Relaxed structures: Pm-3m NiAl(111) on R-3c Al2O3(0001)

4 cells of NiAl(111) on 3 of Al2O3(0001), with [01-1] along [10-10]; the film is strained by +1.8% and +1.8% in the plane and −0.4% along its normal. The learned potential PET-MAD placed the film on the substrate, for up to three pairs of terminations. DFT then relaxed up to 6 Å on each side of the interface, with the rest of the substrate held and the rest of the film rigid, and the same atoms of each slab alone.

The interface (76 Al, 28 Ni and 72 O atoms), relaxed in r2SCAN+rVV10:
176
Lattice="0 8.2256 0 -7.1236 -4.1128 0 0 0 40.96" pbc="T T F"
Al -2.374 -1.37 6.603
Al -4.748 2.742 6.603
Al 0.001 2.742 6.603
O -6.32 -2.845 6.796
O -4.053 -1.332 6.795
O -6.249 0.062 6.795
O -1.5 0.062 6.795
O -3.945 1.268 6.796
O -6.427 2.781 6.795
O -1.678 2.781 6.795
O -3.874 4.175 6.795
O -1.571 5.381 6.796
Al -2.374 1.37 7.678
Al -4.749 5.483 7.678
Al 0 5.483 7.678
Al -4.749 0 7.941
Al 0 0 7.941
Al -2.374 4.112 7.941
O -5.489 -1.463 8.942
O -3.112 0.089 8.942
O -5.646 1.371 8.943
O -0.896 1.371 8.943
O -3.115 2.649 8.942
O -5.486 4.202 8.942
O -0.737 4.202 8.942
O -3.271 5.484 8.943
O -0.74 6.762 8.942
Al -4.749 2.741 9.817
Al 0 2.741 9.817
Al -2.374 6.854 9.817
Al -4.749 -2.742 10.274
Al -2.375 1.371 10.274
Al 0 5.484 10.274
O -6.396 -2.631 11.119
O -3.829 -1.371 11.119
O -6.396 -0.111 11.119
O -1.647 -0.111 11.119
O -4.022 1.482 11.119
O -6.203 2.742 11.119
O -1.454 2.742 11.119
O -4.022 4.001 11.119
O -1.647 5.595 11.119
Al -4.749 0 11.957
Al 0 0 11.957
Al -2.374 4.113 11.957
Al -2.374 -1.371 12.44
Al -4.749 2.742 12.44
Al 0 2.742 12.44
O -5.476 -1.259 13.278
O -3.295 0 13.278
O -5.476 1.26 13.278
O -0.727 1.259 13.278
O -3.102 2.853 13.278
O -5.669 4.113 13.278
O -0.92 4.113 13.278
O -3.102 5.372 13.278
O -0.727 6.966 13.278
Al -4.749 -2.742 14.116
Al -2.374 1.371 14.116
Al 0 5.484 14.116
Al -4.749 0 14.599
Al 0 0 14.599
Al -2.374 4.113 14.599
O -6.203 -2.742 15.437
O -4.022 -1.482 15.437
O -6.396 0.111 15.437
O -1.647 0.111 15.437
O -3.829 1.371 15.437
O -6.396 2.63 15.437
O -1.647 2.631 15.437
O -4.022 4.224 15.437
O -1.454 5.484 15.437
Al -2.374 -1.371 16.275
Al -4.749 2.742 16.275
Al 0 2.742 16.275
Al -4.749 -2.742 16.757
Al -2.374 1.371 16.757
Al 0 5.484 16.757
O -5.669 -1.371 17.596
O -3.102 -0.111 17.596
O -5.476 1.482 17.596
O -0.727 1.482 17.596
O -3.295 2.742 17.596
O -5.476 4.001 17.596
O -0.727 4.001 17.596
O -3.102 5.595 17.596
O -0.92 6.855 17.596
Al -4.747 -0.001 18.412
Al -7.123 4.111 18.397
Al -2.377 4.111 18.484
Al -7.113 -1.356 18.922
Al -4.768 2.758 18.925
Al -2.371 6.823 18.92
O -6.4 -2.841 19.748
O -3.999 -1.274 19.749
O -1.458 0.005 19.693
O -4.011 1.277 19.696
O -6.419 2.844 19.717
O -6.234 0.019 19.753
O -1.654 2.855 19.815
O -3.829 4.112 19.837
O -1.644 5.351 19.864
Al -2.385 1.338 20.491
Al -4.754 -2.74 20.721
Al -7.096 1.385 20.755
Al -4.767 0.042 21
Al -0.003 8.21 20.952
Al -2.389 4.086 21.215
O -5.39 -1.413 21.803
O -3.118 0.186 21.796
O -5.616 1.366 21.826
O -0.976 1.337 21.888
O -5.595 4.226 21.887
O -0.736 6.834 21.852
O -3.245 2.694 22.122
O -3.247 5.503 22.113
O -0.751 4.054 22.173
Al -6.878 -1.677 22.612
Al -2.315 -1.236 22.567
Al -5.069 2.758 22.768
Al -2.483 1.416 23.161
Al -4.071 5.766 23.987
Al -0.553 4.318 24.052
Al -0.267 8.049 24.235
Ni -2.65 -0.291 24.784
Ni -6.376 -2.111 24.873
Ni -6.26 1.982 24.952
Ni -2.753 3.961 25.027
Al -5.071 -0.093 25.41
Al -1.57 1.941 25.614
Al -5.096 3.965 25.616
Al -1.571 6.026 25.667
Ni -3.971 -2.154 26.437
Ni -3.926 1.898 26.401
Ni -0.323 4.005 26.479
Ni -0.373 -0.099 26.559
Al -6.3 -2.15 27.295
Al -2.754 -0.122 27.262
Al -6.277 1.947 27.319
Al -2.747 3.995 27.337
Ni -5.1 -0.096 28.011
Ni -1.564 1.936 28.073
Ni -5.121 4.037 28.101
Ni -1.528 6.056 28.102
Al -3.923 -2.147 28.919
Al -3.93 1.942 28.905
Al -0.35 4.001 28.932
Al -0.368 -0.105 28.966
Ni -6.299 -2.162 29.733
Ni -2.737 -0.106 29.733
Ni -6.299 1.95 29.733
Ni -2.737 4.007 29.733
Al -5.112 -0.108 30.587
Al -1.551 1.948 30.587
Al -5.112 4.005 30.587
Al -1.551 6.061 30.587
Ni -3.924 -2.166 31.369
Ni -0.363 -0.11 31.369
Ni -3.924 1.947 31.369
Ni -0.363 4.003 31.369
Al -6.3 -2.165 32.15
Al -2.738 -0.109 32.15
Al -6.3 1.947 32.15
Al -2.738 4.004 32.15
Ni -5.112 -0.108 33.079
Ni -1.55 1.948 33.079
Ni -5.112 4.005 33.079
Ni -1.55 6.061 33.079
Al -3.926 -2.165 33.891
Al -0.364 -0.109 33.891
Al -3.926 1.948 33.891
Al -0.364 4.004 33.891
Ni -6.3 -2.164 34.389
Ni -2.738 -0.108 34.389
Ni -6.3 1.949 34.389
Ni -2.738 4.005 34.389

The strained slab of Pm-3m NiAl(111) alone (28 Al and 28 Ni atoms), relaxed in r2SCAN+rVV10:
56
Lattice="0 8.2256 0 -7.1236 -4.1128 0 0 0 24" pbc="T T F"
Al -3.958 -2.224 6.856
Al -0.396 -0.167 6.855
Al -3.958 1.889 6.855
Al -0.397 3.945 6.855
Ni -6.325 -2.211 7.664
Ni -2.763 -0.154 7.664
Ni -6.325 1.902 7.664
Ni -2.764 3.958 7.664
Al -5.134 -0.147 8.303
Al -1.572 1.909 8.303
Al -5.134 3.966 8.303
Al -1.572 6.022 8.303
Ni -3.946 -2.204 9.253
Ni -0.385 -0.148 9.253
Ni -3.946 1.909 9.253
Ni -0.384 3.965 9.253
Al -6.319 -2.201 10.043
Al -2.757 -0.145 10.044
Al -6.319 1.911 10.043
Al -2.757 3.968 10.044
Ni -5.126 -0.136 10.83
Ni -1.564 1.92 10.831
Ni -5.126 3.976 10.831
Ni -1.564 6.033 10.831
Al -3.94 -2.195 11.691
Al -0.378 -0.139 11.691
Al -3.94 1.917 11.691
Al -0.378 3.974 11.691
Ni -6.316 -2.199 12.485
Ni -2.754 -0.143 12.485
Ni -6.316 1.914 12.485
Ni -2.754 3.97 12.485
Al -5.129 -0.145 13.339
Al -1.567 1.912 13.339
Al -5.129 3.968 13.339
Al -1.567 6.024 13.339
Ni -3.941 -2.203 14.121
Ni -0.379 -0.146 14.121
Ni -3.941 1.91 14.121
Ni -0.379 3.967 14.121
Al -6.317 -2.202 14.902
Al -2.755 -0.146 14.902
Al -6.317 1.911 14.902
Al -2.755 3.967 14.902
Ni -5.129 -0.145 15.831
Ni -1.567 1.912 15.831
Ni -5.129 3.968 15.831
Ni -1.567 6.025 15.831
Al -3.943 -2.202 16.643
Al -0.381 -0.145 16.643
Al -3.943 1.911 16.643
Al -0.381 3.968 16.643
Ni -6.316 -2.201 17.141
Ni -2.755 -0.144 17.141
Ni -6.316 1.912 17.141
Ni -2.755 3.969 17.141

The interface (76 Al, 28 Ni and 72 O atoms), relaxed in r2SCAN+rVV10:
176
Lattice="0 8.2256 0 -7.1236 -4.1128 0 0 0 40.96" pbc="T T F"
Al -2.374 -1.37 6.559
Al -4.748 2.742 6.559
Al 0.001 2.742 6.559
O -6.32 -2.845 6.752
O -4.053 -1.332 6.751
O -6.249 0.062 6.752
O -1.5 0.062 6.752
O -3.945 1.268 6.752
O -6.427 2.781 6.751
O -1.678 2.781 6.751
O -3.874 4.175 6.752
O -1.571 5.381 6.752
Al -2.374 1.37 7.634
Al -4.749 5.483 7.634
Al 0 5.483 7.634
Al -4.749 0 7.898
Al 0 0 7.898
Al -2.374 4.112 7.898
O -5.489 -1.463 8.898
O -3.112 0.089 8.899
O -5.646 1.371 8.899
O -0.896 1.371 8.899
O -3.115 2.649 8.898
O -5.486 4.202 8.899
O -0.737 4.202 8.899
O -3.271 5.484 8.899
O -0.74 6.762 8.898
Al -4.749 2.741 9.773
Al 0 2.741 9.773
Al -2.374 6.854 9.773
Al -4.749 -2.742 10.23
Al -2.375 1.371 10.23
Al 0 5.484 10.23
O -6.396 -2.631 11.076
O -3.829 -1.371 11.076
O -6.396 -0.111 11.076
O -1.647 -0.111 11.076
O -4.022 1.482 11.076
O -6.203 2.742 11.076
O -1.454 2.742 11.076
O -4.022 4.001 11.076
O -1.647 5.595 11.076
Al -4.749 0 11.914
Al 0 0 11.914
Al -2.374 4.113 11.914
Al -2.374 -1.371 12.396
Al -4.749 2.742 12.396
Al 0 2.742 12.396
O -5.476 -1.259 13.234
O -3.295 0 13.234
O -5.476 1.26 13.234
O -0.727 1.259 13.234
O -3.102 2.853 13.234
O -5.669 4.113 13.234
O -0.92 4.113 13.234
O -3.102 5.372 13.234
O -0.727 6.966 13.234
Al -4.749 -2.742 14.072
Al -2.374 1.371 14.072
Al 0 5.484 14.072
Al -4.749 0 14.555
Al 0 0 14.555
Al -2.374 4.113 14.555
O -6.203 -2.742 15.393
O -4.022 -1.482 15.393
O -6.396 0.111 15.393
O -1.647 0.111 15.393
O -3.829 1.371 15.393
O -6.396 2.63 15.393
O -1.647 2.631 15.393
O -4.022 4.224 15.393
O -1.454 5.484 15.393
Al -2.374 -1.371 16.231
Al -4.749 2.742 16.231
Al 0 2.742 16.231
Al -4.749 -2.742 16.714
Al -2.374 1.371 16.714
Al 0 5.484 16.714
O -5.669 -1.371 17.552
O -3.102 -0.111 17.552
O -5.476 1.482 17.552
O -0.727 1.482 17.552
O -3.295 2.742 17.552
O -5.476 4.001 17.552
O -0.727 4.001 17.552
O -3.102 5.595 17.552
O -0.92 6.855 17.552
Al -4.75 0.003 18.381
Al -0.001 -0.001 18.386
Al -2.37 4.114 18.376
Al -2.373 -1.368 18.864
Al -4.749 2.74 18.887
Al -0.002 2.741 18.87
O -6.365 -2.872 19.716
O -4 -1.272 19.727
O -6.214 0.022 19.691
O -1.477 -0.01 19.727
O -4.003 1.263 19.727
O -1.671 2.839 19.683
O -1.652 5.399 19.723
O -6.385 2.841 19.768
O -3.875 4.13 19.752
Al -4.751 -2.712 20.677
Al -2.373 1.383 20.69
Al -0.002 5.471 20.699
Al -4.766 0.005 20.964
Al -0.006 0 20.983
Al -2.387 4.101 20.958
O -5.488 -1.431 21.768
O -0.876 1.34 21.771
O -0.806 4.213 21.775
O -3.203 0.097 21.927
O -5.616 1.313 21.893
O -3.101 2.703 21.867
O -3.265 5.4 21.92
O -0.707 6.82 21.92
O -5.606 4.185 22.113
Al -0.026 2.764 22.265
Al -2.391 6.844 22.369
Al -4.705 2.654 22.565
Ni -0.19 6.685 23.944
Ni -3.419 0.497 23.968
Al -5.846 4.683 24.01
Ni -3.34 4.896 23.962
Ni -6.997 -1.524 24.512
Al -5.874 0.619 24.491
Al -2.302 2.676 24.497
Al -2.334 6.813 24.95
Ni -4.705 2.717 25.124
Ni -4.764 -1.436 25.521
Ni -1.071 0.688 25.507
Ni -1.084 4.672 25.526
Al -3.528 0.671 26.278
Al -7.034 2.703 26.252
Al -3.538 4.721 26.265
Al -7.1 -1.393 26.669
Ni -5.885 0.665 27.114
Ni -2.361 2.706 27.132
Ni -5.889 4.749 27.071
Ni -2.341 6.812 27.251
Al -4.715 2.716 27.872
Al -4.702 -1.409 27.966
Al -1.151 0.636 27.959
Al -1.154 4.779 27.971
Ni -3.538 0.683 28.725
Ni -7.059 2.715 28.719
Ni -3.534 4.751 28.719
Ni -7.087 -1.404 28.943
Al -5.899 0.651 29.596
Al -2.337 2.707 29.596
Al -5.899 4.764 29.596
Al -2.337 6.82 29.596
Ni -4.71 -1.406 30.438
Ni -1.148 0.65 30.438
Ni -4.71 2.706 30.438
Ni -1.148 4.763 30.438
Al -7.086 -1.406 31.242
Al -3.524 0.65 31.242
Al -7.086 2.707 31.242
Al -3.524 4.763 31.242
Ni -5.899 0.647 32.021
Ni -2.337 2.704 32.021
Ni -5.899 4.76 32.021
Ni -2.337 6.817 32.021
Al -4.713 -1.407 32.97
Al -1.151 0.649 32.97
Al -4.713 2.705 32.97
Al -1.151 4.762 32.97
Ni -7.087 -1.405 33.647
Ni -3.525 0.652 33.647
Ni -7.087 2.708 33.647
Ni -3.525 4.765 33.647
Al -5.901 0.65 34.428
Al -2.34 2.706 34.428
Al -5.901 4.763 34.428
Al -2.34 6.819 34.428

The strained slab of Pm-3m NiAl(111) alone (28 Al and 28 Ni atoms), relaxed in r2SCAN+rVV10:
56
Lattice="0 8.2256 0 -7.1236 -4.1128 0 0 0 24" pbc="T T F"
Ni -7.086 -1.395 6.864
Ni -3.524 0.662 6.864
Ni -7.086 2.718 6.864
Ni -3.524 4.774 6.864
Al -5.898 0.663 7.355
Al -2.336 2.72 7.355
Al -5.898 4.776 7.355
Al -2.336 6.832 7.355
Ni -4.707 -1.388 8.158
Ni -1.146 0.668 8.158
Ni -4.707 2.725 8.158
Ni -1.146 4.781 8.158
Al -7.085 -1.393 9.106
Al -3.523 0.663 9.106
Al -7.085 2.72 9.106
Al -3.523 4.776 9.106
Ni -5.9 0.659 9.868
Ni -2.338 2.715 9.868
Ni -5.9 4.771 9.868
Ni -2.338 6.828 9.868
Al -4.71 -1.393 10.66
Al -1.148 0.663 10.66
Al -4.71 2.719 10.66
Al -1.148 4.776 10.66
Ni -7.081 -1.389 11.506
Ni -3.52 0.668 11.506
Ni -7.081 2.724 11.506
Ni -3.52 4.781 11.506
Al -5.896 0.664 12.309
Al -2.334 2.721 12.309
Al -5.896 4.777 12.309
Al -2.334 6.834 12.309
Ni -4.708 -1.393 13.151
Ni -1.146 0.663 13.151
Ni -4.708 2.72 13.151
Ni -1.146 4.776 13.151
Al -7.083 -1.393 13.955
Al -3.522 0.664 13.955
Al -7.083 2.72 13.955
Al -3.522 4.777 13.955
Ni -5.897 0.661 14.734
Ni -2.335 2.717 14.734
Ni -5.897 4.774 14.734
Ni -2.335 6.83 14.734
Al -4.71 -1.394 15.683
Al -1.149 0.662 15.683
Al -4.71 2.719 15.683
Al -1.149 4.775 15.683
Ni -7.085 -1.391 16.36
Ni -3.523 0.665 16.36
Ni -7.085 2.722 16.36
Ni -3.523 4.778 16.36
Al -5.899 0.663 17.141
Al -2.337 2.72 17.141
Al -5.899 4.776 17.141
Al -2.337 6.832 17.141
